Relaxed structures from a DFT study of interstitial B at the (211) twin boundary in C11b WSi2

They can include metastable forms and reference structures, such as a clean host or a free molecule. Learned potentials proposed many of the starting structures, and made any amorphous part.

A slab (BSi108W54), relaxed in r2SCAN with the first 27 atoms held:
163
Lattice="9.3358 3.9674 0 -2.8725 7.9348 0 0 0 38.05" pbc="T T F"
Si 0.029 4.459 16.328
Si 7.211 4.459 16.328
Si 2.183 8.426 16.328
W 5.057 3.091 16.752
W 0.03 7.058 16.752
W 7.212 7.058 16.752
Si 2.868 1.698 17.099
Si 5.023 5.665 17.099
Si 7.177 9.633 17.099
W 0.805 2.892 18.322
Si 3.208 4.113 18.301
Si 0.98 5.388 18.327
Si 8.161 5.387 18.327
W 2.959 6.859 18.322
Si -1.819 8.081 18.301
Si 5.363 8.081 18.301
Si 3.134 9.355 18.327
W 5.113 10.826 18.322
Si 2.838 1.694 19.545
Si 4.993 5.662 19.545
Si 7.147 9.629 19.545
W 5.024 3.082 19.888
W -0.003 7.05 19.888
W 7.179 7.05 19.888
Si 0.002 4.45 20.311
Si 7.183 4.449 20.311
Si 2.156 8.417 20.311
Si 1.235 6.332 6.495
Si 8.417 6.332 6.495
Si 3.39 10.3 6.495
W -0.725 4.819 7.058
W 6.457 4.819 7.058
W 1.429 8.787 7.058
Si 4.274 3.494 7.414
Si -0.753 7.462 7.414
Si 6.428 7.462 7.414
Si 2.178 2.005 7.846
Si 4.332 5.972 7.846
Si 6.487 9.94 7.846
W 0.004 0.66 8.361
W 2.158 4.627 8.361
W 4.313 8.595 8.361
Si 0.028 3.202 8.73
Si 7.209 3.202 8.73
Si 2.182 7.17 8.73
Si 0.005 5.776 9.274
Si 7.186 5.776 9.274
Si 2.159 9.743 9.274
W 5.041 4.364 9.784
W 0.014 8.332 9.784
W 7.196 8.332 9.784
Si 2.884 2.96 10.198
Si -2.143 6.927 10.198
Si 5.039 6.927 10.198
Si 0.731 1.537 10.645
Si 2.886 5.504 10.645
Si 5.04 9.472 10.645
W 0.737 4.106 11.155
W 7.919 4.106 11.155
W 2.892 8.074 11.155
Si 5.769 2.704 11.622
Si 0.742 6.672 11.622
Si 7.923 6.672 11.622
Si -1.421 5.253 12.089
Si 5.761 5.253 12.089
Si 0.734 9.22 12.089
W 3.609 3.849 12.567
W -1.418 7.816 12.567
W 5.763 7.816 12.567
Si 1.462 2.45 13.047
Si 3.617 6.418 13.047
Si 5.771 10.385 13.047
Si 1.448 4.995 13.471
Si 8.629 4.995 13.471
Si 3.602 8.962 13.471
W -0.699 3.582 13.981
W 6.483 3.582 13.981
W 1.456 7.549 13.981
Si 4.333 2.186 14.457
Si -0.694 6.153 14.457
Si 6.487 6.153 14.457
Si 4.301 4.723 14.888
Si -0.726 8.69 14.888
Si 6.455 8.69 14.889
W 2.158 3.325 15.371
W 4.313 7.293 15.372
W 6.467 11.26 15.372
Si 0.05 1.916 15.87
Si 2.204 5.884 15.87
Si 4.358 9.851 15.87
Si 0.023 1.909 20.77
Si 2.177 5.877 20.77
Si 4.332 9.844 20.769
W 2.13 3.317 21.28
W 4.285 7.284 21.28
W 6.438 11.251 21.28
Si 4.271 4.711 21.75
Si -0.755 8.68 21.752
Si 6.426 8.68 21.751
Si 4.303 2.175 22.185
Si -0.724 6.143 22.184
Si 6.458 6.143 22.184
W -0.732 3.572 22.658
W 6.45 3.571 22.657
W 1.422 7.538 22.657
Si 1.416 4.987 23.166
Si 8.598 4.989 23.167
Si 3.571 8.954 23.165
Si 1.432 2.444 23.59
Si 3.586 6.408 23.589
Si 5.741 10.379 23.591
W 3.582 3.839 24.086
W -1.447 7.809 24.087
W 5.734 7.807 24.087
Si -1.453 5.24 24.563
Si 5.732 5.238 24.559
Si 0.703 9.206 24.564
Si 5.734 2.699 25.027
Si 0.706 6.664 25.023
Si 7.884 6.667 25.028
W 0.701 4.101 25.481
W 7.883 4.1 25.479
W 2.86 8.061 25.474
Si 0.707 1.537 25.964
Si 2.864 5.491 25.968
Si 5.017 9.467 25.963
Si 2.866 2.954 26.436
Si -2.162 6.926 26.442
Si 5.017 6.915 26.438
W 5.021 4.35 26.9
W -0.008 8.331 26.9
W 7.161 8.324 26.892
Si -0.026 5.762 27.396
Si 7.163 5.758 27.407
Si 2.143 9.714 27.394
Si 2.145 7.149 27.823
Si -0.023 3.218 27.856
Si 7.169 3.211 27.852
W -0.016 0.657 28.274
W 2.135 4.608 28.283
W 4.29 8.566 28.282
Si 2.119 2.06 28.791
Si 4.287 6.005 28.824
Si 6.42 10.01 28.789
Si 4.313 3.464 29.28
Si -0.72 7.443 29.344
Si 6.455 7.42 29.321
W -0.783 4.915 29.643
W 6.465 4.873 29.686
W 1.46 8.807 29.665
Si -0.743 2.277 30.201
Si 1.415 6.236 30.191
Si 3.642 10.209 30.205
Si 3.547 7.655 30.647
Si 8.583 3.789 30.684
Si 1.133 3.872 30.716
W 5.706 9.028 31.018
W 1.46 1.248 31.053
W 3.5 4.925 31.076
Si 3.889 2.386 31.505
Si 5.495 6.52 31.552
Si -1.649 6.636 31.561
B 2.258 3.158 32.073

A slab (BSi108W54), relaxed in r2SCAN with the first 27 atoms held:
163
Lattice="9.3358 3.9674 0 -2.8725 7.9348 0 0 0 38.05" pbc="T T F"
Si 0.029 4.459 16.328
Si 7.211 4.459 16.328
Si 2.183 8.426 16.328
W 5.057 3.091 16.752
W 0.03 7.058 16.752
W 7.212 7.058 16.752
Si 2.868 1.698 17.099
Si 5.023 5.665 17.099
Si 7.177 9.633 17.099
W 0.805 2.892 18.322
Si 3.208 4.113 18.301
Si 0.98 5.388 18.327
Si 8.161 5.387 18.327
W 2.959 6.859 18.322
Si -1.819 8.081 18.301
Si 5.363 8.081 18.301
Si 3.134 9.355 18.327
W 5.113 10.826 18.322
Si 2.838 1.694 19.545
Si 4.993 5.662 19.545
Si 7.147 9.629 19.545
W 5.024 3.082 19.888
W -0.003 7.05 19.888
W 7.179 7.05 19.888
Si 0.002 4.45 20.311
Si 7.183 4.449 20.311
Si 2.156 8.417 20.311
B 7.318 6.877 5.981
Si -0.385 2.138 6.548
Si 1.22 6.271 6.502
Si 3.411 10.356 6.492
W -0.774 4.675 6.977
W 6.521 4.967 6.999
W 1.43 8.779 7.036
Si 6.194 7.59 7.339
Si 4.307 3.54 7.37
Si -0.729 7.407 7.407
Si 2.238 2.025 7.849
Si 4.317 5.995 7.854
Si 6.475 9.954 7.863
W 0.056 0.623 8.389
W 2.189 4.623 8.369
W 4.277 8.632 8.411
Si 7.211 3.226 8.707
Si 2.179 7.171 8.731
Si 0.037 3.214 8.772
Si 0.012 5.756 9.232
Si 7.179 5.779 9.264
Si 2.145 9.76 9.267
W 5.045 4.375 9.778
W 0.015 8.317 9.77
W 7.196 8.327 9.769
Si 2.893 2.961 10.204
Si -2.132 6.9 10.233
Si 5.036 6.935 10.2
Si 2.888 5.51 10.647
Si 0.74 1.531 10.66
Si 5.034 9.481 10.658
W 0.743 4.103 11.155
W 7.922 4.115 11.155
W 2.883 8.076 11.164
Si 5.771 2.712 11.613
Si 0.742 6.669 11.617
Si 7.927 6.674 11.619
Si -1.417 5.242 12.084
Si 5.762 5.255 12.087
Si 0.736 9.217 12.088
W 3.608 3.85 12.566
W -1.414 7.811 12.571
W 5.763 7.818 12.564
Si 1.465 2.451 13.047
Si 3.615 6.42 13.046
Si 5.772 10.384 13.052
Si 1.45 4.995 13.474
Si 8.63 4.995 13.468
Si 3.601 8.965 13.47
W -0.697 3.58 13.983
W 6.483 3.583 13.982
W 1.455 7.548 13.983
Si 4.334 2.187 14.456
Si -0.694 6.151 14.457
Si 6.487 6.154 14.457
Si 4.302 4.723 14.888
Si -0.725 8.689 14.89
Si 6.456 8.689 14.889
W 2.159 3.326 15.373
W 4.314 7.294 15.372
W 6.467 11.26 15.373
Si 0.05 1.916 15.87
Si 2.205 5.884 15.871
Si 4.358 9.852 15.87
Si 0.023 1.909 20.77
Si 2.177 5.877 20.77
Si 4.332 9.844 20.77
W 2.13 3.316 21.281
W 4.284 7.284 21.281
W 6.439 11.251 21.281
Si 4.271 4.712 21.75
Si -0.756 8.68 21.75
Si 6.426 8.68 21.751
Si 4.303 2.175 22.184
Si -0.724 6.143 22.184
Si 6.457 6.143 22.184
W -0.732 3.571 22.657
W 6.449 3.571 22.657
W 1.422 7.538 22.658
Si 1.415 4.988 23.167
Si 8.597 4.988 23.167
Si 3.57 8.956 23.167
Si 1.432 2.443 23.589
Si 3.586 6.41 23.589
Si 5.74 10.378 23.589
W 3.581 3.841 24.088
W -1.446 7.808 24.088
W 5.735 7.808 24.088
Si -1.451 5.238 24.561
Si 5.731 5.238 24.561
Si 0.704 9.206 24.561
Si 5.732 2.698 25.028
Si 0.705 6.665 25.028
Si 7.886 6.665 25.028
W 0.702 4.099 25.479
W 7.883 4.099 25.479
W 2.856 8.066 25.479
Si 0.706 1.535 25.962
Si 2.861 5.502 25.962
Si 5.015 9.47 25.962
Si 2.863 2.952 26.434
Si -2.164 6.919 26.434
Si 5.017 6.919 26.434
W 5.015 4.354 26.9
W -0.011 8.322 26.9
W 7.17 8.322 26.9
Si -0.02 5.752 27.409
Si 7.161 5.753 27.409
Si 2.134 9.72 27.409
Si -0.021 3.21 27.858
Si 7.161 3.21 27.858
Si 2.134 7.177 27.858
W -0.019 0.646 28.268
W 2.135 4.613 28.268
W 4.29 8.581 28.268
Si 2.126 2.057 28.782
Si 4.28 6.025 28.782
Si 6.435 9.992 28.782
Si 4.305 3.451 29.321
Si -0.722 7.419 29.321
Si 6.459 7.419 29.321
W -0.747 4.877 29.693
W 6.435 4.877 29.693
W 1.408 8.844 29.693
Si -0.728 2.254 30.209
Si 1.426 6.221 30.209
Si 3.581 10.189 30.209
Si 1.368 3.742 30.64
Si 8.55 3.742 30.64
Si 3.523 7.71 30.64
W 1.396 1.1 30.996
W 3.55 5.067 30.995
W 5.705 9.034 30.996
Si 3.357 2.613 31.559
Si -1.67 6.58 31.559
Si 5.511 6.58 31.559
